Relaxed structures: amorphous As42Ge13Se45

A learned potential made each cell by melting and quenching, and DFT then relaxed it at 0 K.

A cell of the glass, with its volume free (As42Ge13Se45), relaxed in r2SCAN+rVV10:
100
Lattice="14.1162 0 0 0 14.1162 0 0 0 14.1162" pbc="T T T"
Se 0.832 9.758 0.159
As 9.55 8.675 0.453
Se 4.094 0.024 0.7
Se 2.291 11.633 0.697
As 8.127 2.627 0.875
Se 2.123 5.234 1.31
Se 9.339 10.976 1.414
Ge 2.605 2.991 1.912
Se 8.165 4.813 1.909
Ge 10.505 5.297 1.887
Se 12.595 8.555 1.875
Ge 13.746 0.926 2.063
As 6.588 9.583 2.223
Se 4.467 8.42 2.342
Se 11.524 1.752 2.365
As 5.641 11.876 2.412
As 10.431 7.72 2.573
Ge 1.438 11.878 2.942
Se 4.706 3.144 3.012
Se 13.367 12.839 2.971
As 7.727 13.023 3.052
Se 1.129 1.981 3.549
As 13.607 5.013 3.554
As 11.47 3.806 3.674
As 7.103 1.186 3.963
Se 1.262 9.753 4.05
Se 2.917 13.203 4.25
Ge 3.636 9.439 4.316
Se 7.246 9.387 4.543
Se 10.67 10.89 4.74
As 4.717 11.655 4.69
As 12.771 7.05 4.81
Ge 8.362 11.487 4.871
Se 9.294 0.995 5.011
As 3.759 2.511 5.142
As 5.086 6.1 5.063
As 7.634 3.838 5.384
As 0.777 4.415 5.594
Se 7.468 6.212 5.654
As 5.592 1.012 5.977
Se 11.039 6.024 6.17
Se 0.568 6.757 6.228
Se 4.139 8.024 6.227
As 9.785 2.956 6.317
As 4.324 4.377 6.749
As 11.399 11.435 6.97
Se 8.001 12.465 7.021
As 13.171 3.368 7.115
As 14.071 1.073 7.289
As 6.329 3.024 7.315
As 8.533 8.97 7.426
Se 12.519 9.405 7.522
Ge 10.692 7.859 7.656
Se 1.784 11.769 7.799
Se 2.266 1.579 7.878
As 5.242 10.911 8.339
As 9.379 11.084 8.376
Se 9.208 2.158 8.602
Ge 2.89 13.599 8.816
Se 5.243 13.276 8.928
As 0.212 4.445 9.025
Se 6.606 6.046 9.051
As 2.997 10.247 9.168
Se 2.966 6.231 9.443
As 13.19 0.794 9.627
Se 10.764 6.546 9.621
Ge 7.605 8.182 9.606
As 11.27 2.403 9.843
Se 6.134 9.914 10.38
Se 0.144 8.777 10.488
Se 4.423 3.015 10.646
Ge 4.893 5.437 10.644
As 0.389 2.638 10.687
As 12.71 4.359 10.875
As 9.641 8.115 11.02
Se 2.177 13.598 11.084
Ge 1.799 7.26 11.223
Se 8.494 4.536 11.409
As 3.024 11.367 11.447
Se 13.115 12.035 11.677
Se 10.506 1.376 11.88
As 6.225 1.918 11.858
Ge 0.762 10.516 11.998
Se 9.977 11.591 12.097
Se 0.371 5.799 12.475
As 5.304 13.76 12.738
As 8.738 6.554 12.768
Se 6.665 7.735 12.763
Se 3.34 8.092 12.828
As 4.658 6.096 13.014
Ge 9.658 3.298 13.07
As 2.33 4.568 13.144
As 8.042 11.414 13.506
As 11.829 11.352 13.648
As 11.867 8.831 13.672
Se 7.478 13.759 13.837
Se 0.34 0.996 13.913
As 2.625 1.745 13.858
Se 6.025 3.181 13.893
Se 11.459 4.663 13.906

A cell of the glass, with its volume free (As42Ge13Se45), relaxed in r2SCAN+rVV10:
100
Lattice="14.0732 0 0 0 14.0732 0 0 0 14.0732" pbc="T T T"
Ge 12.927 4.986 0.312
Se 6.21 5.657 0.433
Se 5.678 10.003 0.361
Se 1 0.6 0.511
Ge 8.508 6.245 0.472
Se 1.176 4.484 0.567
As 8.752 0.567 0.76
As 5.893 12.367 0.776
Se 3.88 1.692 1.46
As 3.134 8.532 1.598
As 9.819 2.603 1.718
Se 0.781 7.943 1.687
Ge 7.665 9.527 1.681
As 8.256 11.985 1.697
As 6.092 2.597 1.9
Se 2.342 11.979 2.022
Se 11.977 13.404 1.978
Se 12.032 4.792 2.515
As 12.946 11.169 2.569
As 11.976 2.396 2.804
Se 9.03 6.102 2.801
As 4.552 12.653 2.955
As 2.551 2.524 3.36
As 7.278 7.684 3.406
Se 6.699 0.855 3.462
Se 5.314 10.503 3.649
Ge 8.867 1.807 3.844
Se 3.81 7.772 3.928
Se 12.171 7.894 3.911
As 0.888 11.587 3.862
As 0.541 8.047 4.08
Se 4.314 3.831 4.294
Se 9.562 10.585 4.547
Se 0.74 5.656 4.718
As 11.956 10.162 4.705
Se 10.152 14.053 4.797
Ge 3.09 5.785 4.944
As 2.564 0.53 5.005
As 8.636 8.505 5.365
As 8.596 3.519 5.567
As 11.086 3.459 5.905
Ge 5.271 10.688 6.002
Se 6.698 12.565 6.181
As 0.607 1.411 6.263
Se 4.336 0.869 6.584
As 1.857 3.449 6.847
Se 11.184 5.654 6.792
As 6.53 8.739 6.82
Se 3.107 11.461 6.76
Se 7.665 1.89 7.045
Ge 9.631 0.552 7.071
Se 3.859 6.165 7.228
Se 12.774 11.791 7.214
Se 0.345 8.364 7.329
As 5.357 4.277 7.467
As 11.432 2.012 7.9
As 3.716 2.503 8.227
Ge 1.891 10.002 8.214
Se 10.459 8.725 8.445
Ge 12.677 9.625 8.38
Ge 7.257 12.184 8.428
As 1.178 0.493 8.47
Se 0.371 4.223 8.531
Se 9.524 12.86 8.651
Ge 10.291 5.232 8.949
Se 7.047 9.844 8.872
Se 8.13 6.316 9.134
As 13.364 13.061 9.175
Se 3.395 8.654 9.438
Se 10.02 2.958 9.579
As 6.538 4.526 9.719
As 0.026 2.244 9.848
As 0.922 11.436 10.044
Se 12.185 5.922 10.226
As 3.899 12.498 10.232
Se 6.212 13.329 10.23
As 13.429 9.665 10.696
Se 4.768 5.734 10.796
As 9.818 8.917 10.798
As 4.296 10.158 11.044
As 11.325 10.854 11.196
Se 1.907 2.429 11.356
Ge 10.912 6.876 11.946
Se 1.797 7.794 12.499
Se 3.647 13.241 12.532
As 1.218 13.407 12.514
As 5.604 7.099 12.651
Se 9.502 5.059 12.755
As 9.79 13.921 12.766
Se 12.357 3.106 12.999
As 2.706 9.933 13.076
Ge 0.602 2.596 13.344
As 8.879 11.657 13.32
Se 0.607 11.206 13.398
As 12.052 13.239 13.645
Se 12.443 7.253 13.718
As 11.25 10.86 13.659
Se 6.954 1.803 13.813
As 3.441 6.709 13.884
Se 8.91 8.482 13.981

A cell of the glass, with its volume free (As42Ge13Se45), relaxed in r2SCAN+rVV10:
100
Lattice="14.3096 0 0 0 14.3096 0 0 0 14.3096" pbc="T T T"
Se 11.517 10.262 0.104
As 6.272 9.214 0.162
Se 3.412 10.332 0.532
Se 8.093 7.676 0.746
Se 5.174 2.75 0.851
As 1.153 2.411 1.373
As 11.489 1.644 1.53
As 4.386 8.271 1.51
Se 0.223 11.31 1.799
Se 13.361 7.429 1.878
Ge 12.795 9.737 2.029
Se 5.96 13.644 1.982
Ge 3.439 1.981 2.295
Se 7.916 10.846 2.433
As 3.588 13.81 2.442
Se 9.341 1.272 2.519
Se 1.943 5.804 2.51
Se 0.44 0.535 2.721
As 12.532 3.593 2.707
As 8.65 8.602 2.875
Se 5.838 5.775 2.981
As 8.77 3.446 3.368
Se 10.256 6.281 3.921
Ge 3.727 5.19 3.976
Ge 12.325 7.411 4.037
Ge 13.469 1.916 4.246
As 1.392 7.381 4.302
Ge 6.746 7.634 4.265
Se 12.031 9.784 4.284
Se 3.602 2.871 4.495
As 10.948 4.015 4.524
Se 5.048 9.327 4.482
As 8.774 11.867 4.455
Se 11.744 0.581 5.198
Se 7.725 2.533 5.309
Se 6.736 12.834 5.403
Se 13.837 6.363 5.5
Se 3.266 12.584 5.729
Se 3.047 6.467 5.842
Se 8.639 9.91 5.93
As 6.447 4.458 6.041
Ge 6.335 10.585 6.039
As 0.888 12.415 6.106
Se 0.221 2.477 6.269
As 7.791 6.574 6.315
As 1.218 10.046 6.747
As 12.039 9.61 7.336
As 12.55 1.381 7.356
As 11.783 12.11 7.427
As 10.685 2.996 7.541
Ge 3.265 11.124 7.637
Se 6.178 6.695 8.159
Se 5.432 10.26 8.197
As 7.077 4.444 8.437
As 0.817 13.5 8.383
Se 9.49 1.217 8.48
Se 4.472 1.051 8.65
As 9.6 11.878 8.667
As 14.111 9.745 8.751
Se 2.993 4.49 8.88
As 10.096 9.398 8.886
Ge 5.045 3.279 9.207
Se 10.449 6.24 9.22
As 13.379 12.05 9.336
Se 2.635 12.421 9.541
As 11.405 4.078 9.685
Se 2.746 7.887 10.016
As 7.241 0.023 10.747
As 9.328 3.293 10.7
As 11.984 7.159 10.85
Se 10.376 12.711 10.782
As 3.428 5.764 10.866
As 4.883 0.665 11.048
As 11.217 9.508 11.015
Se 6.585 12.051 11.174
Se 13.897 2.043 11.277
As 1.892 2.774 11.389
Se 5.276 3.034 11.577
As 3.745 9.356 11.683
Se 1.392 4.999 12.007
Se 9.02 9.329 12.045
Se 10.415 1.656 12.142
Ge 8.709 11.701 12.138
As 0.383 14.221 12.113
As 8.961 5.382 12.2
Se 0.705 10.814 12.251
As 5.443 7.731 12.617
As 10.969 6.551 13.043
Ge 8.035 0.785 13.102
As 1.977 9.05 13.39
Se 12.769 13.657 13.391
Se 12.44 4.672 13.507
As 1.885 1.203 13.627
Ge 10.734 3.121 14.041
Ge 13.511 11.48 13.961
Se 3.933 6.588 14.127
Se 8.826 13.021 14.108
As 5.56 0.542 14.257
Se 8.668 4.243 14.287
As 3.319 13.645 14.28

A cell of the glass, with its volume free (As42Ge13Se45), relaxed in r2SCAN+rVV10:
100
Lattice="14.3361 0 0 0 14.3361 0 0 0 14.3361" pbc="T T T"
As 5.273 4.773 0.243
Se 5.124 1.342 0.444
Se 10.734 8.625 0.488
Se 7.567 5.587 0.637
As 1.728 13.325 0.623
Ge 7.487 1.325 0.829
Se 12.13 12.723 0.805
Se 10.814 4.653 0.854
Se 13.438 1.825 1.014
As 9.081 10.306 1.128
Se 8.328 13.446 1.079
As 10.535 0.197 1.159
Se 4.447 9.101 1.532
As 13.029 5.338 1.561
Ge 2.176 9.851 1.748
Se 0.939 7.828 1.832
Ge 13.958 13.934 1.856
As 3.685 12.74 2.066
Se 4.873 4.578 2.64
Ge 7.242 4.499 2.705
As 1.667 3.53 2.759
As 7.713 9.013 2.767
Se 8.076 2.284 2.918
As 13.513 3.28 2.943
As 13.386 8.904 2.877
As 11.949 6.861 3.208
As 6.446 11.11 3.322
As 4.25 0.439 3.472
As 1.888 1.189 3.573
As 2.569 11.292 3.718
Se 10.507 11.859 3.795
As 4.522 9.662 3.889
Se 13.804 13.406 4.183
Se 2 5.176 4.471
Se 9.269 8.737 4.581
Se 8.11 5.449 4.707
As 11.49 13.901 4.653
As 13.289 6.374 5.245
As 14.298 8.613 5.202
Se 7.682 13.856 5.256
As 7.104 11.551 5.646
As 9.485 10.825 5.692
Se 3.984 13.882 5.701
As 6.174 4.528 5.781
As 1.889 0.74 6.07
As 12.32 9.791 6.119
Se 13.586 2.77 6.223
Ge 1.243 4.087 6.436
As 11.429 6.446 6.895
Se 9.219 2.263 7.041
Se 6.81 8.289 6.993
As 12.147 13.595 7.031
Se 3.019 2.638 7.073
Se 13.528 11.627 7.128
Ge 8.388 0.044 7.462
As 3.966 10.739 7.522
As 7.143 3.22 7.734
Ge 6.153 6.122 7.657
Se 0.738 5.857 7.957
Se 2.365 9.015 7.957
Se 11.974 8.46 8.094
As 10.121 12.782 8.253
As 12.735 2.932 8.485
Se 4.014 5.572 8.579
As 12.85 5.418 8.73
Ge 5.821 9.615 8.694
Se 6.417 0.437 8.811
Se 7.979 5.162 8.87
Se 3.548 12.289 9.311
Se 7.433 11.125 9.525
Ge 3.333 7.609 9.632
Se 0.444 2.482 9.733
Ge 5.793 12.788 9.936
As 10.956 14.203 10.119
As 12.512 12.279 10.538
Se 5.213 8.534 10.694
Se 10.501 9.786 11.04
Se 3.496 1.951 11.181
Se 0.286 13.27 11.165
As 13.916 4.995 11.425
Se 1.745 7.243 11.353
As 14.037 1.203 11.665
Se 7.173 2.459 11.65
Se 11.859 3.647 11.681
As 9.41 13.38 11.899
Se 9.103 6.395 11.971
As 2.982 5.319 12.183
Se 5.61 13.088 12.289
Ge 5.357 1.099 12.417
As 11.1 11.618 12.517
Se 12.94 6.909 12.68
Ge 9.476 8.595 12.805
As 1.784 1.873 12.926
Ge 11.083 5.489 12.95
As 10.559 0.877 13.121
As 1.06 4.242 13.341
As 8.745 2.583 13.439
Se 7.576 9.779 13.607
Se 3.832 6.614 14.043
Se 1.224 11.094 14.283

A cell of the glass, with its volume free (As42Ge13Se45), relaxed in r2SCAN+rVV10:
100
Lattice="14.1003 0 0 0 14.1003 0 0 0 14.1003" pbc="T T T"
As 7.564 1.952 0.23
As 12.887 13.336 0.239
As 10.079 4.82 0.3
As 9.239 7.249 0.347
Ge 11.709 10.081 0.344
Se 4.651 13.821 0.724
As 0.777 1.967 0.846
As 9.233 12.677 0.921
As 7.834 4.226 1.241
As 12.496 1.476 1.297
Se 1.125 4.309 1.383
As 13.36 5.902 1.385
As 9.565 0.965 1.536
Se 4.725 6.113 1.673
Se 10.849 8.356 1.748
As 11.498 12.034 1.834
Se 6.52 9.569 2.094
Se 11.396 4.734 2.293
As 3.152 10.838 2.71
Se 7.577 12.469 2.726
Ge 5.257 7.866 3.2
Se 0.849 11.404 3.167
Se 1.691 7.542 3.298
Se 12.95 0.501 3.396
As 8.052 0.622 3.481
Se 4.82 2.618 3.53
As 8.458 3.853 3.615
As 8.738 6.39 3.765
Se 3.914 12.53 4.284
As 3.322 8.919 4.36
Se 0.841 3.126 4.502
Se 12.737 8.65 4.568
As 6.233 4.079 4.809
As 9.893 13.741 4.817
As 11.409 1.587 4.921
Se 6.758 7.216 4.933
As 1.595 12.976 4.878
Ge 3.128 3.19 5.149
As 0.194 6.897 5.123
Se 9.717 10.073 5.281
Se 9.941 6.173 5.802
Se 3.794 5.169 6.172
As 11.042 8.302 6.244
As 1.756 11.192 6.638
Se 6.321 0.238 6.679
Se 12.706 0.6 6.687
Se 3.317 1.393 6.698
Ge 0.024 2.54 6.687
Ge 8.704 0.115 6.908
Ge 6.748 2.593 6.903
Se 1.4 7.806 7.045
Se 6.246 10.606 6.975
Se 12.632 4.38 7.065
Ge 8.589 10.54 7.332
Se 13.6 11.07 7.518
Se 9.05 2.348 7.678
As 2.147 4.721 8.204
Se 2.773 12.69 8.208
As 13.693 8.763 8.309
As 1.79 2.24 8.353
Se 9.31 12.509 8.542
Se 7.259 5.637 8.656
Se 9.05 8.736 8.799
As 5.953 3.689 9.154
As 5.602 10.521 9.276
Ge 12.631 4.183 9.424
Se 12.098 1.891 9.885
As 6.405 12.864 9.877
As 3.729 4.413 10.105
As 3.954 6.868 10.198
Se 1.199 8.82 10.174
Se 10.844 5.489 10.301
Ge 2.824 11.411 10.274
Se 0.55 4.805 10.366
Ge 6.398 6.967 10.441
As 7.419 9.249 10.485
As 11.79 10.528 10.587
As 12.634 12.895 10.58
Se 4.208 13.575 10.962
As 6.451 2.055 11.145
As 12.203 7.031 11.573
Se 0.73 12.361 11.638
Ge 13.934 10.111 11.662
Se 7.444 12.59 12.053
Se 8.594 2.519 12.189
As 9.925 7.841 12.164
As 12.097 2.093 12.26
Se 6.959 5.812 12.472
Se 3.282 6.981 12.502
As 10.264 10.265 12.481
As 11.308 13.801 12.482
Se 0.403 1.809 12.57
Se 4.389 10.315 12.948
Ge 5.217 12.561 12.914
As 5.252 3.136 12.982
Se 13.351 5.531 13.12
Se 3.662 1.516 13.541
Ge 5.343 7.074 13.705
As 6.421 9.317 13.837
Se 13.954 9.348 13.885

A cell of the glass, with its volume free (As42Ge13Se45), relaxed in r2SCAN+rVV10:
100
Lattice="14.1368 0 0 0 14.1368 0 0 0 14.1368" pbc="T T T"
Se 8.606 6.225 0.078
As 5.982 4.35 0.237
Se 12.152 14.108 0.271
As 3.772 13.624 0.541
Se 6.025 8.953 0.732
Se 9.324 11.599 0.682
As 3.794 7.993 0.799
As 2.42 10.088 0.844
Ge 11.685 11.927 0.943
As 14.068 3.238 1.331
Se 10.409 2.999 1.633
As 12.106 4.72 1.763
As 1.685 4.795 2.137
Se 7.36 1.544 2.207
As 3.298 2.901 2.249
Se 13.949 7.85 2.229
Se 2.376 13.153 2.457
Se 10.032 9.03 2.643
As 6.289 13.584 2.763
As 3.383 11.024 2.93
Se 13.84 1.599 3.034
Se 12.772 11.636 3.01
Se 7.311 6.434 3.208
Se 3.695 7.49 3.209
Ge 12.342 9.298 3.252
As 4.912 4.24 3.564
As 9.68 6.838 3.563
Ge 1.519 8.131 3.918
As 8.22 12.542 3.991
Se 11.91 4.691 4.152
As 6.764 2.674 4.285
Se 7.096 10.444 4.537
Ge 1.415 4.618 4.586
Se 1.672 10.393 4.592
Ge 13.582 3.113 4.84
As 5.586 0.616 4.917
Se 11.274 0.051 5.076
Ge 9.31 1.451 5.45
Se 3.471 3.771 5.456
As 7.059 6.065 5.596
Se 12.385 8.996 5.619
Se 1.024 6.705 5.743
As 11.069 11.026 5.924
Se 2.591 0.061 6.006
Se 9.254 7.247 5.984
Ge 8.762 9.769 6.131
As 7.566 13.799 6.083
Se 5.392 7.685 6.199
Ge 12.304 1.703 6.473
As 0.586 13.058 6.754
Se 10.302 2.682 7.335
As 5.228 12.208 7.648
As 5.845 1.503 7.725
As 3.174 10.606 7.914
Se 1.567 3.143 8.119
Se 12.015 11.201 8.12
As 3.785 0.027 8.154
As 13.674 0.662 8.196
Se 7.775 9.893 8.334
Ge 6.345 7.974 8.387
Se 5.251 3.667 8.512
Se 10.808 8.168 8.827
As 1.595 12.184 8.824
Se 0.554 8.056 8.85
As 11.709 13.478 8.926
Se 7.71 6.107 9.041
As 2.434 5.076 9.333
Se 12.708 4.756 9.441
As 8.343 13.165 9.41
Ge 12.679 7.091 9.727
As 7.17 1.19 9.816
As 2.181 1.713 9.979
As 6.158 12.074 9.962
Se 4.739 8.023 10.156
As 3.517 10.112 10.308
As 9.265 7.275 10.396
As 3.921 3.463 10.54
As 1.148 9.339 10.796
Ge 0.519 4.707 10.854
Se 12.868 12.825 10.921
Se 5.406 0.046 11.037
Se 9.619 10.666 11.209
Se 11.397 2.146 11.739
Se 0.788 2.56 11.799
As 8.889 12.859 11.873
Se 12.448 7.371 12.092
Se 2.129 7.611 12.191
Ge 11.196 13.935 12.209
As 8.954 4.784 12.312
As 6.915 3.272 12.373
Se 5.374 5.954 12.639
As 0.243 6.208 12.833
Se 2.34 13.044 12.812
As 7.02 7.677 13.016
Se 8.077 1.298 13.29
As 10.013 9.74 13.387
Ge 9.905 2.825 13.451
As 3.969 11.426 13.556
Se 12.399 10.169 13.698
Se 3.932 3.142 14.065
